Relaxed crystal structures

Zr3C (P-3m1), relaxed in r2SCAN:
{"group": "P-3m1", "cell": {"a": 3.284, "c": 16.408}, "sites": [["Zr", "2c", 0, 0, 0.0905], ["Zr", "2d", "1/3", "2/3", 0.251], ["Zr", "2d", "1/3", "2/3", 0.5912], ["C", "2c", 0, 0, 0.3333]]}

Zr3C (Fddd), relaxed in r2SCAN:
{"group": "Fddd", "origin": 2, "cell": {"a": 6.506, "b": 9.613, "c": 19.901}, "sites": [["C", "16g", 0.125, 0.125, 0.7075], ["Zr", "16e", 0.866, 0.125, 0.125], ["Zr", "32h", 0.6289, 0.3635, 0.0384]]}

Zr3C (P-3m1), relaxed in r2SCAN:
{"group": "P-3m1", "cell": {"a": 3.305, "c": 8.046}, "sites": [["C", "1a", 0, 0, 0], ["Zr", "2d", "1/3", "2/3", 0.1594], ["Zr", "1b", 0, 0, 0.5]]}

Zr3C (R-3c), relaxed in r2SCAN:
{"group": "R-3c", "cell": {"a": 5.743, "c": 16.018}, "sites": [["C", "6b", 0, 0, 0], ["Zr", "18e", 0.3452, 0, 0.25]]}

Zr3C (P3m1), relaxed in r2SCAN:
{"group": "P3m1", "cell": {"a": 6.628, "c": 40.027}, "sites": [["Zr", "1a", 0, 0, 0], ["Zr", "3d", 0.5027, 0.4973, 0.0022], ["Zr", "1b", "1/3", "2/3", 0.072], ["Zr", "3d", 0.8247, 0.1753, 0.0699], ["Zr", "1c", "2/3", "1/3", 0.1345], ["Zr", "3d", 0.1752, 0.8248, 0.1366], ["Zr", "1a", 0, 0, 0.2084], ["Zr", "3d", 0.4914, 0.5086, 0.2065], ["Zr", "1b", "1/3", "2/3", 0.271], ["Zr", "3d", 0.8419, 0.1581, 0.2729], ["Zr", "1c", "2/3", "1/3", 0.3448], ["Zr", "3d", 0.1581, 0.8419, 0.3429], ["Zr", "1a", 0, 0, 0.4073], ["Zr", "3d", 0.5085, 0.4915, 0.4093], ["Zr", "1b", "1/3", "2/3", 0.4811], ["Zr", "3d", 0.8247, 0.1753, 0.4793], ["Zr", "1c", "2/3", "1/3", 0.5438], ["Zr", "3d", 0.1752, 0.8248, 0.5455], ["Zr", "1a", 0, 0, 0.6177], ["Zr", "3d", 0.4914, 0.5086, 0.6156], ["Zr", "1b", "1/3", "2/3", 0.6808], ["Zr", "3d", 0.8383, 0.1617, 0.6821], ["Zr", "1a", 0, 0, 0.748], ["Zr", "3d", 0.5, 0.5, 0.7485], ["Zr", "1b", "1/3", "2/3", 0.8111], ["Zr", "3d", 0.8327, 0.1673, 0.8111], ["Zr", "1a", 0, 0, 0.8741], ["Zr", "3d", 0.4997, 0.5003, 0.8749], ["Zr", "1b", "1/3", "2/3", 0.9389], ["Zr", "3d", 0.8334, 0.1666, 0.9382], ["C", "1c", "2/3", "1/3", 0.0352], ["C", "3d", 0.5002, 0.4998, 0.1035], ["C", "1b", "1/3", "2/3", 0.1715], ["C", "3d", 0.1667, 0.8333, 0.2397], ["C", "1a", 0, 0, 0.3079], ["C", "3d", 0.8333, 0.1667, 0.3761], ["C", "1c", "2/3", "1/3", 0.4443], ["C", "3d", 0.5, 0.5, 0.5124], ["C", "1b", "1/3", "2/3", 0.5806], ["C", "3d", 0.1664, 0.8336, 0.6483]]}

Zr3C (R3m), relaxed in r2SCAN:
{"group": "R3m", "cell": {"a": 6.627, "c": 120.209}, "sites": [["Zr", "3a", 0, 0, 0], ["Zr", "9b", 0.5034, 0.4966, 0.0004], ["Zr", "3a", 0, 0, 0.3573], ["Zr", "9b", 0.4912, 0.5088, 0.3564], ["Zr", "3a", 0, 0, 0.7113], ["Zr", "9b", 0.5085, 0.4915, 0.7121], ["Zr", "3a", 0, 0, 0.0693], ["Zr", "9b", 0.4916, 0.5084, 0.0687], ["Zr", "3a", 0, 0, 0.4235], ["Zr", "9b", 0.5085, 0.4915, 0.4241], ["Zr", "3a", 0, 0, 0.7814], ["Zr", "9b", 0.4915, 0.5085, 0.7807], ["Zr", "3a", 0, 0, 0.1355], ["Zr", "9b", 0.5085, 0.4915, 0.1362], ["Zr", "3a", 0, 0, 0.4934], ["Zr", "9b", 0.4915, 0.5085, 0.4928], ["Zr", "3a", 0, 0, 0.8476], ["Zr", "9b", 0.5084, 0.4916, 0.8482], ["Zr", "3a", 0, 0, 0.2056], ["Zr", "9b", 0.4912, 0.5088, 0.2049], ["Zr", "3a", 0, 0, 0.5598], ["Zr", "9b", 0.5058, 0.4942, 0.5603], ["Zr", "3a", 0, 0, 0.9157], ["Zr", "9b", 0.5009, 0.4991, 0.916], ["Zr", "3a", 0, 0, 0.6035], ["Zr", "9b", 0.4995, 0.5005, 0.6035], ["Zr", "3a", 0, 0, 0.9579], ["Zr", "9b", 0.4993, 0.5007, 0.9579], ["Zr", "3a", 0, 0, 0.6454], ["Zr", "9b", 0.5004, 0.4996, 0.646], ["C", "3a", 0, 0, 0.6784], ["C", "9b", 0.5001, 0.4999, 0.0344], ["C", "3a", 0, 0, 0.3904], ["C", "9b", 0.5, 0.5, 0.7464], ["C", "3a", 0, 0, 0.1024], ["C", "9b", 0.5, 0.5, 0.4585], ["C", "3a", 0, 0, 0.8145], ["C", "9b", 0.4999, 0.5001, 0.1705], ["C", "3a", 0, 0, 0.5265], ["C", "9b", 0.4998, 0.5002, 0.8825]]}

Zr3C (Pnma), relaxed in r2SCAN:
{"group": "Pnma", "cell": {"a": 5.344, "b": 3.338, "c": 17.155}, "sites": [["C", "4c", -0.0103, 0.25, 0.917], ["Zr", "4c", 0.2371, 0.25, 0.0262], ["Zr", "4c", 0.2747, 0.25, 0.358], ["Zr", "4c", 0.2356, 0.25, 0.6898]]}

Zr3C (P3m1), relaxed in r2SCAN:
{"group": "P3m1", "cell": {"a": 3.318, "c": 39.733}, "sites": [["Zr", "1a", 0, 0, 0], ["Zr", "1b", "1/3", "2/3", 0.0692], ["Zr", "1c", "2/3", "1/3", 0.1328], ["Zr", "1a", 0, 0, 0.2057], ["Zr", "1b", "1/3", "2/3", 0.269], ["Zr", "1c", "2/3", "1/3", 0.3417], ["Zr", "1a", 0, 0, 0.4051], ["Zr", "1b", "1/3", "2/3", 0.4777], ["Zr", "1c", "2/3", "1/3", 0.5411], ["Zr", "1a", 0, 0, 0.6141], ["Zr", "1b", "1/3", "2/3", 0.6783], ["Zr", "1a", 0, 0, 0.7468], ["Zr", "1b", "1/3", "2/3", 0.8094], ["Zr", "1a", 0, 0, 0.8735], ["Zr", "1b", "1/3", "2/3", 0.9376], ["C", "1a", 0, 0, 0.1012], ["C", "1c", "2/3", "1/3", 0.2374], ["C", "1b", "1/3", "2/3", 0.3734], ["C", "1a", 0, 0, 0.5095], ["C", "1c", "2/3", "1/3", 0.6454]]}

Zr3C (R3), relaxed in r2SCAN:
{"group": "R3", "cell": {"a": 5.726, "c": 55.63}, "sites": [["Zr", "3a", 0, 0, 0], ["Zr", "3a", 0, 0, 0.0925], ["Zr", "3a", 0, 0, 0.1883], ["Zr", "3a", 0, 0, 0.3323], ["Zr", "3a", 0, 0, 0.4267], ["Zr", "3a", 0, 0, 0.5217], ["Zr", "3a", 0, 0, 0.6656], ["Zr", "3a", 0, 0, 0.7611], ["Zr", "3a", 0, 0, 0.8537], ["Zr", "9b", 0, 0.3215, 0.9526], ["Zr", "9b", 0.0026, 0.3445, 0.8052], ["Zr", "9b", 0.0105, 0.3367, 0.3813], ["Zr", "9b", 0.0126, 0.6666, 0.5675], ["C", "3a", 0, 0, 0.9269], ["C", "9b", 0.0002, 0.6684, 0.9758], ["C", "9b", 0.0006, 0.3338, 0.5442]]}

Zr3C (Cm), no spin, relaxed in r2SCAN:
{"group": "Cm", "cell": {"a": 5.735, "b": 9.924, "c": 50.146, "beta": 90.11}, "sites": [["Zr", "2a", 0, 0, 0], ["Zr", "2a", 0.0008, 0, 0.0993], ["Zr", "2a", 0.0025, 0, 0.2029], ["Zr", "2a", 0.0031, 0, 0.3049], ["Zr", "2a", 0.0085, 0, 0.6322], ["Zr", "2a", 0.3178, 0, 0.6852], ["Zr", "2a", 0.3224, 0, 0.9484], ["Zr", "2a", 0.3248, 0, 0.3574], ["Zr", "2a", 0.3261, 0, 0.1508], ["Zr", "2a", 0.3432, 0, 0.0496], ["Zr", "2a", 0.3439, 0, 0.8479], ["Zr", "2a", 0.345, 0, 0.5232], ["Zr", "2a", 0.3472, 0, 0.2517], ["Zr", "2a", 0.6539, 0, 0.5762], ["Zr", "2a", 0.675, 0, 0.7419], ["Zr", "2a", 0.6811, 0, 0.4143], ["Zr", "2a", 0.9905, 0, 0.4672], ["Zr", "2a", 0.9961, 0, 0.7942], ["Zr", "2a", 0.9977, 0, 0.8962], ["Zr", "4b", 0.0013, 0.3332, 0.1007], ["Zr", "4b", 0.0023, 0.3334, 0.2011], ["Zr", "4b", 0.003, 0.3334, 0.3061], ["Zr", "4b", 0.0095, 0.3393, 0.4662], ["Zr", "4b", 0.1554, 0.1605, 0.742], ["Zr", "4b", 0.1626, 0.1605, 0.4151], ["Zr", "4b", 0.1729, 0.1606, 0.5752], ["Zr", "4b", 0.3236, 0.3266, 0.8478], ["Zr", "4b", 0.326, 0.3394, 0.5241], ["Zr", "4b", 0.3284, 0.3284, 0.0496], ["Zr", "4b", 0.3305, 0.3277, 0.2517], ["Zr", "4b", 0.3362, 0.3395, 0.6843], ["Zr", "4b", 0.3365, 0.338, 0.9484], ["Zr", "4b", 0.3392, 0.3377, 0.1509], ["Zr", "4b", 0.3433, 0.3391, 0.3573], ["Zr", "4b", 0.4895, 0.1607, 0.6332], ["Zr", "4b", 0.4961, 0.1665, 0.7927], ["Zr", "4b", 0.4982, 0.1668, 0.8983], ["Zr", "4b", 0.4995, 0.1665, 0.9985], ["C", "2a", 0.0037, 0, 0.3861], ["C", "2a", 0.3282, 0, 0.7678], ["C", "2a", 0.3312, 0, 0.6042], ["C", "2a", 0.336, 0, 0.4407], ["C", "2a", 0.663, 0, 0.6587], ["C", "2a", 0.6676, 0, 0.4952], ["C", "2a", 0.6716, 0, 0.3318], ["C", "2a", 0.9953, 0, 0.7131], ["C", "2a", 0.9994, 0, 0.5497], ["C", "4b", 0.1629, 0.1655, 0.6587], ["C", "4b", 0.1693, 0.1659, 0.3317], ["C", "4b", 0.3293, 0.3337, 0.7678], ["C", "4b", 0.336, 0.3344, 0.4407], ["C", "4b", 0.4994, 0.1656, 0.5497]]}
